Relaxed structures from a DFT study of self-trapped holes (a peroxide at charge +2) in amorphous In-Ga oxide (In:Ga = 3:1)

They can include metastable forms and reference structures, such as a clean host or a free molecule. Learned potentials proposed many of the starting structures, and made any amorphous part.

A periodic cell (Ga18In54O108, charge +2), relaxed in r2SCAN:
180
Lattice="13.272 0 0 0 13.272 0 0 0 13.272" pbc="T T T"
O 0.645 1.577 0.077
O 8.696 7.446 0.069
O 7.918 12.823 0.074
O 5.895 2.403 0.223
O 8.478 4.874 0.261
O 9.251 9.938 0.328
O 5.13 12.924 0.312
O 3.342 2.337 0.389
O 3.657 5.203 0.381
O 1.03 6.858 0.366
O 11.455 2.601 0.482
O 3.53 10.429 0.736
O 5.903 7.269 0.799
In 12.219 0.504 0.909
Ga 12.78 10.671 0.876
In 12.71 4.158 1.142
In 9.59 11.791 1.119
Ga 7.398 6.166 1.152
O 11.327 5.785 1.264
O 6.322 10.364 1.263
In 6.797 0.804 1.385
In 12.587 7.556 1.381
In 4.686 3.726 1.524
O 1.479 4.013 1.487
In 9.659 2.705 1.569
Ga 9.175 8.623 1.648
In 1.958 1.785 1.887
In 4.948 8.882 1.928
O 6.429 4.754 2.041
In 2.287 5.983 2.027
O 11.495 11.411 1.975
In 4.144 12.014 2.02
O 0.176 9.452 2.104
O 10.902 8.368 2.32
O 10.652 1.011 2.488
O 3.124 7.932 2.483
O 0.232 0.691 2.57
O 8.527 6.886 2.557
O 7.982 1.94 2.686
Ga 10.147 5.918 2.687
O 8.389 12.291 2.72
O 9.387 4.267 2.911
O 2.883 0.095 3.047
O 5.728 13.228 2.977
O 3.629 2.745 3.053
O 12.28 3.666 3.096
O 0.483 6.657 3.109
O 8.272 9.375 3.14
O 3.768 5.34 3.448
In 6.909 10.994 3.356
O 4.83 10.617 3.502
In 7.46 3.814 3.599
O 5.906 7.908 3.622
In 11.68 10.07 3.643
In 1.547 8.703 3.715
In 12.15 1.789 3.909
O 2.06 10.767 3.956
In 9.112 0.415 4.05
Ga 7.689 7.857 4.129
In 1.08 12.685 4.129
In 4.645 1.263 4.214
In 12.881 5.101 4.435
O 10.844 6.119 4.425
O 5.869 3.102 4.749
Ga 3.443 3.916 4.652
In 4.416 6.934 4.662
O 12.538 11.745 4.804
O 1.552 4.324 4.98
O 13.135 9.088 5.04
O 7.859 6.075 5.108
O 10.431 9.281 5.102
O 10.74 1.036 5.211
O 0.416 1.105 5.161
In 3.664 11.291 5.199
O 2.602 7.722 5.435
O 7.739 1.006 5.467
O 9.697 11.932 5.502
O 3.253 2.284 5.639
O 9.066 3.591 5.607
Ga 9.545 5.336 5.577
O 7.102 11.035 5.645
O 4.653 13.077 5.779
In 11.536 7.757 5.91
O 7.952 8.614 5.853
Ga 9.037 10.236 5.933
O 12.214 3.535 5.975
Ga 11.33 12.591 6.112
O 3.888 5.139 6.171
O 13.053 6.317 6.237
Ga 0.263 10.53 6.236
In 1.032 2.626 6.33
O 1.666 11.866 6.296
In 7.226 2.834 6.473
In 1.874 5.856 6.476
O 5.446 7.428 6.478
In 6.698 12.902 6.513
O 4.335 10.085 6.67
Ga 6.982 6.437 6.756
In 10.483 2.333 6.883
In 6.281 9.371 6.906
O 10.289 6.109 7.087
O 6.573 4.696 7.34
O 12.147 11.221 7.301
In 3.917 1.353 7.43
In 3.02 8.719 7.405
O 11.502 0.559 7.54
O 5.985 1.495 7.587
In 12.244 4.92 7.722
O 1.102 9.572 7.675
O 1.064 4.203 7.817
Ga 4.771 4.707 7.782
O 11.397 8.431 7.937
O 9.291 10.118 7.853
O 1.765 1.457 8.026
O 8.614 2.393 8.082
O 2.031 6.986 8.192
In 1.638 12.614 8.216
O 7.588 7.245 8.297
O 3.984 3.221 8.47
Ga 11.137 10.246 8.506
O 3.682 12.79 8.547
O 11.095 3.463 8.576
O 7.184 12.674 8.586
In 9.645 7.358 8.764
In 0.18 8.044 8.815
O 6.262 10.208 8.877
O 4.848 5.864 9.215
O 12.403 6.258 9.323
O 3.873 8.635 9.343
In 7.13 1.483 9.401
In 2.123 3.257 9.369
In 8.495 11.275 9.408
In 11.673 0.119 9.501
In 9.355 3.768 9.643
In 5.298 12.098 9.559
O 10.591 11.609 9.717
O 0.466 12.435 9.929
In 6.762 6.151 10.05
In 3.111 6.74 10.033
O 12.371 9.546 10.02
O 8.896 5.893 10.225
Ga 5.364 9.19 10.19
O 10.101 1.387 10.369
O 7.431 3.32 10.393
O 8.87 0.541 10.512
O 12.864 1.52 10.547
O 9.78 8.658 10.548
O 5.747 0.538 10.746
O 2.076 4.952 10.741
O 1.156 7.621 10.745
O 6.54 8.073 11.017
O 2.571 2.216 11.115
In 0.029 5.912 11.172
O 4.902 10.767 11.275
O 7.726 10.85 11.271
In 0.122 10.873 11.264
O 10.495 4.182 11.359
Ga 11.415 8.661 11.397
In 1.196 0.621 11.595
In 11.827 2.759 11.717
O 1.982 10.12 11.677
O 6.073 5.314 11.907
O 3.797 7.518 11.939
O 2.955 12.858 11.89
In 8.223 8.942 11.959
O 11.65 6.983 12.087
In 4.384 1.174 12.223
Ga 9.117 0.571 12.344
O 0.02 4.222 12.34
In 9.854 5.898 12.316
Ga 3.341 11.144 12.327
In 7.244 3.593 12.43
In 2.168 3.798 12.611
In 1.991 8.306 12.581
O 12.417 9.504 12.734
Ga 4.899 6.374 12.825
In 6.415 11.446 12.776
O 10.63 13.041 12.982
O 8.679 2.154 13.072
O 0.085 12.066 13.066

A periodic cell (Ga18In54O108, charge +2), relaxed in HSE06:
180
Lattice="13.272 0 0 0 13.272 0 0 0 13.272" pbc="T T T"
O 0.658 1.542 0.089
O 8.71 7.465 0.051
O 7.908 12.817 0.085
O 5.891 2.406 0.207
O 8.453 4.911 0.208
O 9.218 9.954 0.337
O 5.139 12.921 0.287
O 3.339 2.335 0.37
O 3.657 5.197 0.388
O 1.034 6.891 0.42
O 11.476 2.592 0.493
O 5.892 7.257 0.801
O 3.557 10.471 0.755
In 12.238 0.48 0.912
Ga 12.751 10.636 0.882
In 12.715 4.155 1.149
Ga 7.394 6.167 1.146
In 9.586 11.787 1.137
O 11.37 5.791 1.309
O 6.316 10.355 1.268
In 6.786 0.816 1.36
In 4.68 3.715 1.503
O 1.478 4.021 1.467
In 12.617 7.543 1.49
In 9.686 2.635 1.575
Ga 9.19 8.615 1.637
In 1.962 1.777 1.873
In 4.948 8.886 1.938
O 6.429 4.726 2.02
In 2.295 5.995 2.036
O 11.482 11.384 1.987
In 4.167 12.04 2.022
O 0.183 9.457 2.133
O 10.914 8.408 2.314
O 10.677 0.984 2.503
O 8.538 6.866 2.54
O 3.131 7.949 2.514
O 0.241 0.684 2.572
O 8.002 1.891 2.67
Ga 10.136 5.873 2.681
O 8.397 12.262 2.745
O 5.705 0.018 2.944
O 9.375 4.224 2.861
O 2.878 0.101 3.033
O 3.622 2.767 3.041
O 12.308 3.646 3.104
O 0.509 6.645 3.148
O 8.269 9.346 3.129
In 6.928 10.963 3.359
In 7.464 3.755 3.544
O 3.752 5.364 3.466
O 4.851 10.655 3.507
O 5.9 7.91 3.626
In 1.563 8.727 3.741
In 11.682 10.078 3.667
In 12.166 1.772 3.909
O 2.07 10.784 3.999
In 9.128 0.384 4.065
Ga 7.686 7.854 4.133
In 1.088 12.69 4.136
In 4.635 1.287 4.203
In 12.873 5.086 4.442
O 10.842 6.094 4.41
Ga 3.411 3.936 4.646
O 5.918 3.072 4.728
In 4.409 6.951 4.671
O 12.552 11.753 4.815
O 1.542 4.328 4.998
O 13.141 9.1 5.05
O 0.446 1.121 5.15
O 7.885 6.121 5.125
O 10.442 9.27 5.118
O 10.756 1.034 5.212
In 3.68 11.313 5.204
O 2.602 7.726 5.45
O 7.789 1.001 5.492
O 9.719 11.918 5.486
O 3.274 2.304 5.632
O 9.08 3.607 5.612
Ga 9.547 5.35 5.582
O 7.091 11.068 5.646
O 7.932 8.661 5.846
O 4.659 13.097 5.761
In 11.545 7.758 5.928
Ga 9.047 10.238 5.946
O 12.228 3.529 5.986
Ga 11.335 12.587 6.12
O 3.872 5.15 6.171
O 13.046 6.311 6.228
In 1.034 2.633 6.333
Ga 0.267 10.539 6.253
O 1.66 11.871 6.335
In 7.245 2.84 6.459
In 1.866 5.867 6.479
O 5.459 7.443 6.467
In 6.698 12.926 6.507
O 4.312 10.067 6.643
Ga 6.981 6.448 6.756
In 10.477 2.33 6.878
In 6.263 9.401 6.883
O 10.302 6.13 7.077
O 6.565 4.699 7.3
O 12.134 11.211 7.303
In 3.931 1.372 7.419
In 3.005 8.726 7.418
O 11.479 0.554 7.551
O 5.994 1.507 7.571
In 12.249 4.908 7.708
O 1.089 9.546 7.675
O 1.068 4.199 7.819
Ga 4.776 4.718 7.767
O 9.288 10.156 7.863
O 1.784 1.474 8.019
O 11.383 8.429 7.955
O 8.607 2.397 8.079
O 2.032 6.986 8.194
In 1.658 12.646 8.231
O 7.603 7.231 8.297
O 3.994 3.231 8.459
O 11.068 3.482 8.548
Ga 11.131 10.245 8.515
O 3.699 12.81 8.529
O 7.176 12.682 8.585
In 9.645 7.344 8.765
In 0.176 8.041 8.821
O 6.22 10.228 8.854
O 4.854 5.87 9.202
O 12.432 6.242 9.292
O 3.866 8.63 9.348
In 7.125 1.483 9.39
In 2.149 3.274 9.361
In 8.5 11.311 9.412
In 11.659 0.113 9.504
In 9.348 3.749 9.64
In 5.295 12.113 9.56
O 10.59 11.61 9.727
O 0.479 12.431 9.931
In 3.115 6.732 10.022
O 12.38 9.547 10.027
In 6.751 6.188 10.052
O 8.88 5.879 10.209
Ga 5.357 9.212 10.178
O 10.077 1.357 10.368
O 7.448 3.285 10.407
O 8.868 0.546 10.529
O 12.814 1.477 10.6
O 9.789 8.636 10.55
O 5.713 0.566 10.716
O 2.081 4.949 10.74
O 1.14 7.592 10.742
O 6.544 8.103 11.004
O 2.541 2.224 11.107
In 0.013 5.882 11.141
O 4.895 10.783 11.273
O 7.71 10.849 11.256
In 0.124 10.873 11.274
O 10.482 4.168 11.35
Ga 11.43 8.638 11.393
In 1.191 0.629 11.591
In 11.812 2.762 11.734
O 1.969 10.114 11.726
O 6.059 5.316 11.882
O 3.772 7.487 11.938
In 8.239 8.957 11.947
O 2.938 12.859 11.894
O 11.632 6.938 12.024
In 4.374 1.16 12.216
O 0.017 4.216 12.334
In 9.822 5.907 12.258
Ga 3.337 11.147 12.341
Ga 9.102 0.568 12.358
In 7.24 3.597 12.424
In 2.163 3.801 12.607
In 1.964 8.274 12.554
O 12.412 9.49 12.726
Ga 4.893 6.364 12.823
In 6.418 11.429 12.788
O 10.608 13.057 13.026
O 8.675 2.155 13.085
O 0.048 12.039 13.077

A periodic cell (Ga18In54O108, charge +1, net moment 1 μB), relaxed in r2SCAN:
180
Lattice="13.272 0 0 0 13.272 0 0 0 13.272" pbc="T T T"
O 8.649 7.362 0.05
O 5.849 2.379 0.201
O 8.557 4.777 0.294
O 9.256 9.859 0.267
O 5.202 12.909 0.275
O 3.251 2.261 0.434
O 3.666 5.165 0.372
O 11.412 2.705 0.481
O 1.103 6.921 0.484
O 5.861 7.251 0.817
O 3.558 10.455 0.762
In 12.175 0.527 0.871
Ga 12.723 10.656 0.967
In 9.532 11.752 1.027
Ga 7.4 6.147 1.116
In 12.734 4.18 1.185
O 11.312 5.758 1.243
O 6.384 10.329 1.226
In 6.949 0.793 1.311
In 12.564 7.547 1.33
In 4.708 3.695 1.502
In 9.658 2.835 1.576
O 1.506 3.985 1.596
Ga 9.109 8.604 1.627
In 4.933 8.926 1.921
O 6.455 4.72 1.989
O 11.358 11.318 2.019
In 4.181 12.105 1.976
In 2.029 1.878 2.075
In 2.315 5.991 2.081
O 0.045 9.424 2.219
O 10.803 8.155 2.326
O 0.277 0.763 2.448
O 10.669 1.064 2.471
O 8.433 6.916 2.563
O 3.166 7.937 2.602
O 8.341 12.37 2.626
O 8.013 2.006 2.698
Ga 10.166 6.093 2.694
O 5.748 0.067 2.906
O 9.398 4.399 2.965
O 2.904 0.104 3.097
O 3.722 2.78 3.094
O 12.262 3.697 3.115
O 0.485 6.657 3.13
O 8.322 9.415 3.159
In 6.932 11.009 3.321
O 3.823 5.375 3.489
O 4.846 10.705 3.452
In 7.481 3.872 3.618
O 5.91 8.026 3.674
In 1.51 8.684 3.744
In 11.627 10.072 3.702
In 12.148 1.81 3.875
O 2.034 10.754 3.917
In 9.119 0.442 4.003
In 1.069 12.674 4.064
Ga 7.693 7.904 4.167
In 4.758 1.306 4.251
In 12.894 5.12 4.438
O 10.868 6.167 4.445
Ga 3.518 3.954 4.699
In 4.419 7.01 4.682
O 5.912 3.158 4.79
O 12.539 11.771 4.776
O 0.473 1.146 5.037
O 1.591 4.332 4.96
O 7.87 6.109 5.145
O 13.125 9.094 5.097
O 10.409 9.269 5.142
In 3.645 11.328 5.136
O 10.751 1.039 5.187
O 9.727 11.928 5.394
O 7.744 1.018 5.452
Ga 9.564 5.354 5.549
O 2.584 7.722 5.477
O 3.308 2.3 5.64
O 9.068 3.611 5.636
O 7.109 11.058 5.596
O 4.669 13.08 5.778
O 12.229 3.518 5.931
O 7.965 8.655 5.908
In 11.531 7.762 5.963
Ga 9.038 10.282 5.975
Ga 11.32 12.607 6.096
O 3.896 5.158 6.22
O 13.066 6.323 6.234
Ga 0.275 10.549 6.231
O 1.668 11.878 6.247
In 1.064 2.629 6.273
In 7.256 2.839 6.526
In 1.879 5.85 6.484
O 5.491 7.424 6.517
In 6.707 12.908 6.498
O 4.279 10.039 6.551
In 10.461 2.342 6.845
Ga 7.011 6.418 6.823
In 6.24 9.414 6.852
O 10.345 6.104 7.062
O 12.184 11.28 7.286
In 3.906 1.33 7.45
O 6.55 4.67 7.385
In 2.987 8.736 7.435
O 11.448 0.575 7.54
O 5.979 1.514 7.6
In 12.249 4.902 7.672
O 1.109 9.663 7.739
O 1.035 4.193 7.779
Ga 4.742 4.65 7.832
O 1.749 1.384 7.926
O 9.342 10.386 7.876
O 11.397 8.518 7.96
O 8.652 2.318 8.131
O 1.941 7.001 8.192
In 1.601 12.548 8.194
O 7.757 7.077 8.366
O 3.861 3.198 8.474
O 11.097 3.452 8.51
Ga 11.164 10.344 8.53
O 7.113 12.592 8.53
O 3.634 12.754 8.565
In 0.145 8.099 8.844
O 6.077 10.129 8.823
In 9.84 7.141 8.898
O 4.857 5.812 9.264
O 12.2 6.327 9.26
In 7.132 1.422 9.413
In 1.939 3.122 9.366
O 3.772 8.566 9.379
In 11.747 0.365 9.522
In 8.645 11.522 9.517
In 5.274 12.018 9.536
In 9.541 3.59 9.828
O 10.767 11.739 9.78
In 3.045 6.629 9.998
O 0.441 12.51 9.973
In 6.82 6.064 10.061
O 12.382 9.589 10.09
O 0 1.909 10.161
Ga 5.304 9.111 10.178
O 8.953 5.745 10.374
O 8.598 0.236 10.518
O 7.565 3.218 10.465
O 9.826 8.567 10.569
O 5.694 0.486 10.698
O 1.972 4.873 10.651
O 1.038 7.489 10.729
O 10.486 1.561 10.805
O 6.487 7.987 11.005
O 2.758 2.23 11.126
In 13.098 5.773 11.069
O 7.677 10.721 11.169
O 11.008 4.372 11.252
O 4.876 10.7 11.282
In 1.319 0.677 11.416
Ga 11.435 8.669 11.45
In 0.05 10.967 11.36
O 1.918 10.115 11.674
In 12.127 2.705 11.753
O 3.732 7.428 11.903
In 8.206 8.846 11.893
O 2.954 12.823 11.939
O 6.12 5.286 11.956
Ga 9.296 0.652 12.186
In 4.4 1.144 12.234
O 11.7 7.011 12.176
Ga 3.324 11.089 12.328
In 9.958 5.815 12.399
In 7.253 3.549 12.47
O 0.173 4.306 12.472
In 1.908 8.249 12.472
In 2.238 3.82 12.593
In 6.46 11.424 12.721
Ga 4.9 6.369 12.805
O 12.412 9.486 12.815
O 0.326 1.563 12.956
O 10.66 12.969 12.981
O 8.619 2.051 13.159
O 0.09 12.025 13.213
O 7.983 12.794 13.21

A periodic cell (Ga18In54O108, charge +1, net moment 1 μB), relaxed in HSE06:
180
Lattice="13.272 0 0 0 13.272 0 0 0 13.272" pbc="T T T"
O 8.641 7.38 0.038
O 5.842 2.382 0.167
O 8.523 4.815 0.25
O 5.199 12.905 0.242
O 9.229 9.872 0.281
O 3.24 2.255 0.426
O 3.659 5.151 0.375
O 11.425 2.676 0.486
O 1.099 6.941 0.515
O 5.839 7.239 0.816
O 3.583 10.5 0.781
In 12.197 0.503 0.868
Ga 12.669 10.606 0.979
Ga 7.384 6.146 1.106
In 9.51 11.749 1.057
In 12.733 4.152 1.176
O 6.376 10.321 1.23
In 6.943 0.821 1.286
O 11.351 5.732 1.252
In 12.587 7.511 1.429
In 4.699 3.672 1.473
In 9.69 2.783 1.588
O 1.5 3.986 1.578
Ga 9.108 8.582 1.611
In 4.923 8.934 1.922
O 6.439 4.692 1.964
O 11.318 11.261 2.044
In 4.209 12.142 1.978
In 2.036 1.884 2.077
In 2.312 6 2.088
O 10.773 8.074 2.303
O 0.014 9.416 2.266
O 0.293 0.763 2.439
O 10.69 1.033 2.487
O 8.407 6.885 2.554
O 3.147 7.964 2.597
O 8.042 1.971 2.687
Ga 10.162 6.087 2.675
O 8.33 12.343 2.662
O 5.714 0.164 2.854
O 9.396 4.378 2.915
O 2.9 0.114 3.087
O 3.712 2.815 3.088
O 12.302 3.665 3.12
O 8.317 9.378 3.147
O 0.498 6.648 3.16
In 6.952 10.961 3.329
O 3.788 5.412 3.513
O 4.871 10.755 3.457
In 7.494 3.838 3.56
O 5.889 8.037 3.676
In 1.518 8.707 3.767
In 11.648 10.132 3.769
In 12.163 1.784 3.87
In 9.135 0.417 4.013
O 2.046 10.77 3.969
In 1.095 12.689 4.077
In 4.757 1.345 4.246
Ga 7.679 7.885 4.158
In 12.877 5.102 4.443
O 10.867 6.14 4.436
Ga 3.471 3.981 4.695
In 4.409 7.027 4.696
O 5.978 3.131 4.766
O 12.566 11.81 4.789
O 0.51 1.173 5.019
O 1.572 4.338 4.983
O 13.137 9.12 5.123
O 10.423 9.248 5.14
In 3.672 11.343 5.146
O 10.768 1.036 5.192
O 7.887 6.132 5.157
O 9.769 11.897 5.371
O 7.803 1.002 5.482
O 2.582 7.73 5.488
O 3.332 2.324 5.632
O 9.094 3.623 5.65
Ga 9.567 5.367 5.558
O 7.11 11.078 5.604
O 4.684 13.099 5.755
O 7.945 8.683 5.884
O 12.242 3.518 5.952
In 11.542 7.76 5.976
Ga 9.046 10.271 5.971
Ga 11.329 12.611 6.108
O 3.876 5.167 6.224
O 13.059 6.316 6.226
In 1.05 2.642 6.284
Ga 0.298 10.555 6.273
O 1.67 11.885 6.298
In 7.282 2.841 6.506
In 1.867 5.864 6.49
O 5.501 7.433 6.503
O 4.273 10.02 6.532
In 6.709 12.924 6.495
In 10.463 2.34 6.846
Ga 7.006 6.417 6.817
In 6.236 9.426 6.84
O 10.351 6.13 7.062
O 6.543 4.666 7.347
O 12.169 11.264 7.281
In 3.922 1.361 7.438
In 2.983 8.743 7.447
O 11.444 0.575 7.55
O 5.989 1.528 7.578
In 12.252 4.9 7.674
O 1.037 4.197 7.786
Ga 4.749 4.66 7.82
O 1.106 9.634 7.756
O 1.771 1.413 7.921
O 9.335 10.372 7.869
O 11.399 8.511 7.979
O 8.648 2.315 8.133
O 1.95 7.005 8.197
In 1.626 12.599 8.216
O 7.751 7.079 8.356
O 3.873 3.211 8.472
O 11.066 3.475 8.493
Ga 11.156 10.338 8.532
O 7.117 12.61 8.529
O 3.656 12.784 8.545
O 6.062 10.161 8.804
In 9.819 7.149 8.89
In 0.144 8.092 8.861
O 4.867 5.822 9.249
O 12.239 6.306 9.254
In 7.122 1.439 9.394
In 1.963 3.146 9.363
O 3.787 8.565 9.376
In 11.737 0.351 9.528
In 8.622 11.501 9.494
In 5.276 12.047 9.537
In 9.537 3.583 9.828
O 10.728 11.743 9.752
In 3.058 6.63 9.991
O 0.448 12.491 9.976
O 13.256 1.891 10.15
In 6.811 6.111 10.065
O 12.388 9.601 10.104
Ga 5.309 9.145 10.168
O 8.939 5.753 10.35
O 7.588 3.187 10.479
O 8.563 0.223 10.56
O 9.828 8.57 10.564
O 5.677 0.52 10.67
O 1.991 4.879 10.656
O 1.035 7.479 10.733
O 10.483 1.507 10.82
O 6.499 8.027 10.988
O 2.745 2.24 11.123
In 13.101 5.763 11.069
O 7.673 10.734 11.17
O 10.962 4.33 11.266
O 4.877 10.724 11.275
In 1.313 0.691 11.386
Ga 11.442 8.651 11.442
In 0.077 10.95 11.384
In 12.107 2.682 11.742
O 1.929 10.102 11.729
O 6.102 5.289 11.927
O 3.713 7.401 11.903
In 8.22 8.865 11.888
O 2.934 12.827 11.918
O 11.671 6.974 12.115
Ga 9.313 0.663 12.215
In 4.387 1.137 12.218
Ga 3.333 11.106 12.345
In 9.935 5.815 12.364
In 7.249 3.558 12.46
O 0.167 4.285 12.451
In 1.898 8.223 12.466
In 2.229 3.82 12.591
In 6.468 11.419 12.738
Ga 4.886 6.351 12.805
O 12.409 9.455 12.814
O 0.299 1.526 12.921
O 10.64 12.964 13.037
O 8.618 2.064 13.173
O 0.048 11.978 13.24
O 7.976 12.802 13.232
